Relaxed structures: I4/mmm Sr2TiO4(001) on Fd-3m ZnAl2O4(100)

2 cells of Sr2TiO4(001) on 1 of ZnAl2O4(100), with [110] along [011]; the film is strained by +3.8% and +3.8% in the plane and −2.2% along its normal. The learned potential PET-MAD placed the film on the substrate, for up to three pairs of terminations. DFT then relaxed up to 6 Å on each side of the interface, with the rest of the substrate held and the rest of the film rigid, and the same atoms of each slab alone.

The interface (18 Al, 60 O, 12 Sr, 6 Ti and 9 Zn atoms), relaxed in r2SCAN+rVV10:
105
Lattice="5.7 0 0 0 5.7 0 0 0 50.4" pbc="T T F"
O 1.256 3.025 6.998
O 4.095 4.468 7.507
Al 5.627 3.745 7.674
Zn 2.728 3.066 8.139
O 5.605 1.133 9.176
Al 4.187 5.597 9.235
O 2.794 1.261 9.32
O 0.087 4.39 9.332
Al 1.339 0.062 9.546
O 2.712 4.457 9.564
Zn 5.699 2.673 10.383
O 4.083 0.008 11.24
O 1.557 0.072 11.35
Al 2.865 1.448 11.365
Al 2.824 4.289 11.402
O 1.567 2.847 11.51
O 4.112 2.855 11.491
Zn 5.629 0.003 12.411
O 2.85 1.587 13.292
O 2.85 4.113 13.292
Al 1.425 2.85 13.406
Al 4.275 2.85 13.406
O 0 1.587 13.521
O 0 4.113 13.521
Zn 2.85 0 14.414
O 1.263 2.85 15.307
O 4.437 2.85 15.307
Al 0 1.425 15.421
Al 0 4.275 15.421
O 1.263 0 15.536
O 4.437 0 15.536
Zn 2.85 2.85 16.429
O 0 1.263 17.322
O 0 4.437 17.322
Al 1.425 0 17.437
Al 4.275 0 17.437
O 2.85 1.263 17.551
O 2.85 4.437 17.551
Zn 0 2.85 18.444
O 1.587 0 19.337
O 4.113 0 19.337
Al 2.85 1.425 19.452
Al 2.85 4.275 19.452
O 1.587 2.85 19.566
O 4.113 2.85 19.566
Zn 5.698 0.002 20.424
O 2.851 1.569 21.379
O 2.853 4.132 21.379
O 0.031 1.595 21.518
Al 4.265 2.846 21.455
Al 1.453 2.856 21.477
O 0.018 4.11 21.519
Zn 2.862 5.697 22.631
Al 5.696 1.401 23.347
Al 5.666 4.308 23.349
O 4.473 2.846 23.36
O 1.222 2.859 23.396
O 4.548 0.021 23.501
O 1.202 5.682 23.79
Zn 2.975 2.856 24.625
O 2.962 4.39 25.644
Al 1.823 5.653 25.594
O 2.569 1.464 25.75
O 0.847 5.437 26.999
Sr 4.239 0.085 27.376
O 4.637 2.662 27.447
Sr 1.445 2.906 27.438
O 2.749 1.308 29.075
O 2.869 4.222 29.097
Ti 4.322 2.909 29.192
Ti 1.38 0.01 29.36
O 0.035 1.287 29.39
O 0.023 4.203 29.421
Sr 4.201 0.024 30.983
Sr 1.526 2.808 30.99
O 4.105 2.662 31.184
O 1.605 5.619 31.194
O 1.43 2.784 33.428
O 4.28 5.634 33.428
Sr 4.281 2.788 33.614
Sr 1.431 5.638 33.614
O 0.005 1.361 35.375
O 2.854 1.361 35.375
Ti 1.431 2.788 35.376
O 0.004 4.211 35.375
O 2.855 4.211 35.375
Ti 4.281 5.638 35.376
Sr 4.281 2.788 37.138
Sr 1.431 5.638 37.138
O 1.43 2.787 37.324
O 4.28 5.637 37.324
O 4.187 2.742 39.582
O 1.337 5.592 39.582
Sr 1.5 2.823 39.756
Sr 4.35 5.673 39.756
O 2.819 1.326 41.533
O 5.698 1.388 41.534
Ti 4.377 2.819 41.545
O 2.848 4.238 41.534
O 5.669 4.176 41.533
Ti 1.527 5.669 41.545
Sr 4.415 0.005 43.247
Sr 1.565 2.855 43.247
O 4.147 2.718 43.434
O 1.297 5.568 43.434

The strained slab of I4/mmm Sr2TiO4(001) alone (24 O, 12 Sr and 6 Ti atoms), relaxed in r2SCAN+rVV10:
42
Lattice="5.7 0 0 0 5.7 0 0 0 30.24" pbc="T T F"
O 4.476 2.666 7.066
O 1.281 5.518 7.067
Sr 4.393 0.101 7.246
Sr 1.352 2.95 7.247
O 2.844 1.359 8.876
O 2.908 4.21 8.874
Ti 1.453 0.068 8.952
Ti 4.292 2.918 8.953
O 5.688 4.203 9.049
O 0.063 1.351 9.052
Sr 4.248 0.032 10.738
Sr 1.495 2.888 10.739
O 4.183 2.706 10.909
O 1.573 5.55 10.909
O 1.45 2.803 13.167
O 4.3 5.653 13.167
Sr 4.301 2.808 13.353
Sr 1.451 5.657 13.353
O 0.025 1.38 15.115
O 2.874 1.38 15.114
Ti 1.451 2.807 15.116
O 0.024 4.23 15.114
O 2.875 4.23 15.115
Ti 4.301 5.657 15.116
Sr 4.301 2.807 16.877
Sr 1.451 5.657 16.877
O 1.45 2.805 17.064
O 4.3 5.656 17.064
O 4.207 2.761 19.321
O 1.357 5.611 19.321
Sr 1.52 2.842 19.495
Sr 4.37 5.692 19.495
O 2.839 1.345 21.273
O 0.017 1.407 21.274
Ti 4.397 2.838 21.284
O 5.689 4.195 21.273
O 2.867 4.257 21.274
Ti 1.547 5.688 21.284
Sr 4.435 0.024 22.986
Sr 1.585 2.874 22.986
O 4.166 2.737 23.174
O 1.316 5.587 23.174

The interface (18 Al, 60 O, 12 Sr, 6 Ti and 9 Zn atoms), relaxed in r2SCAN+rVV10:
105
Lattice="5.7 0 0 0 5.7 0 0 0 50.4" pbc="T T F"
O 1.222 3.282 6.915
O 4.199 5.044 7.407
Al 5.586 4.091 7.496
Zn 2.373 2.898 8.303
Al 4.188 5.674 9.129
O 5.65 1.139 9.209
O 2.756 1.27 9.336
O 0.074 4.367 9.27
O 2.735 4.435 9.496
Al 1.321 0.015 9.556
Zn 5.686 2.701 10.337
O 4.08 0.008 11.199
O 1.575 0.033 11.343
Al 2.866 1.433 11.361
Al 2.852 4.278 11.361
O 1.579 2.838 11.469
O 4.114 2.848 11.461
Zn 5.621 0 12.375
O 2.85 1.587 13.26
O 2.85 4.113 13.26
Al 1.425 2.85 13.375
Al 4.275 2.85 13.375
O 0 1.587 13.489
O 0 4.113 13.489
Zn 2.85 0 14.382
O 1.263 2.85 15.275
O 4.437 2.85 15.275
Al 0 1.425 15.39
Al 0 4.275 15.39
O 1.263 0 15.504
O 4.437 0 15.504
Zn 2.85 2.85 16.398
O 0 1.263 17.291
O 0 4.437 17.291
Al 1.425 0 17.405
Al 4.275 0 17.405
O 2.85 1.263 17.52
O 2.85 4.437 17.52
Zn 0 2.85 18.413
O 1.587 0 19.306
O 4.113 0 19.306
Al 2.85 1.425 19.42
Al 2.85 4.275 19.42
O 1.587 2.85 19.535
O 4.113 2.85 19.535
Zn 5.697 5.619 20.413
O 2.859 1.564 21.334
O 2.852 4.122 21.345
O 5.678 1.574 21.433
Al 1.432 2.845 21.425
Al 4.269 2.865 21.431
O 0.006 4.085 21.596
Zn 2.899 5.673 22.554
Al 5.674 1.312 23.214
O 1.281 2.727 23.278
O 4.452 2.759 23.402
Al 0.038 4.202 23.618
O 4.527 5.659 23.578
O 1.24 0.071 23.659
Zn 2.851 2.345 24.391
O 0.558 4.085 25.358
Al 1.227 5.679 25.626
O 2.529 1.136 25.735
O 0.587 0.326 27.238
Sr 0.996 2.924 27.453
O 3.601 3.338 27.461
Sr 3.849 0.199 27.551
O 2.266 1.615 29.232
O 5.115 1.736 29.288
Ti 3.805 3.115 29.263
O 2.177 4.581 29.301
Ti 0.918 0.232 29.378
O 5.11 4.565 29.407
Sr 0.933 3.083 31.041
Sr 3.708 0.298 31.056
O 0.842 0.366 31.247
O 3.542 3.114 31.245
O 3.689 0.284 33.487
O 0.839 3.134 33.487
Sr 0.839 0.288 33.673
Sr 3.689 3.138 33.673
Ti 3.689 0.287 35.435
O 2.263 1.711 35.434
O 5.113 1.711 35.434
Ti 0.839 3.137 35.435
O 2.263 4.561 35.434
O 5.112 4.561 35.434
Sr 0.84 0.287 37.196
Sr 3.69 3.137 37.196
O 3.688 0.286 37.383
O 0.839 3.136 37.383
O 0.745 0.241 39.641
O 3.595 3.091 39.641
Sr 3.759 0.323 39.815
Sr 0.909 3.173 39.815
Ti 0.935 0.319 41.604
O 2.227 1.676 41.592
O 5.106 1.738 41.593
Ti 3.785 3.169 41.604
O 5.077 4.526 41.592
O 2.256 4.588 41.593
Sr 3.824 0.355 43.306
Sr 0.974 3.205 43.306
O 0.705 0.218 43.493
O 3.555 3.068 43.493
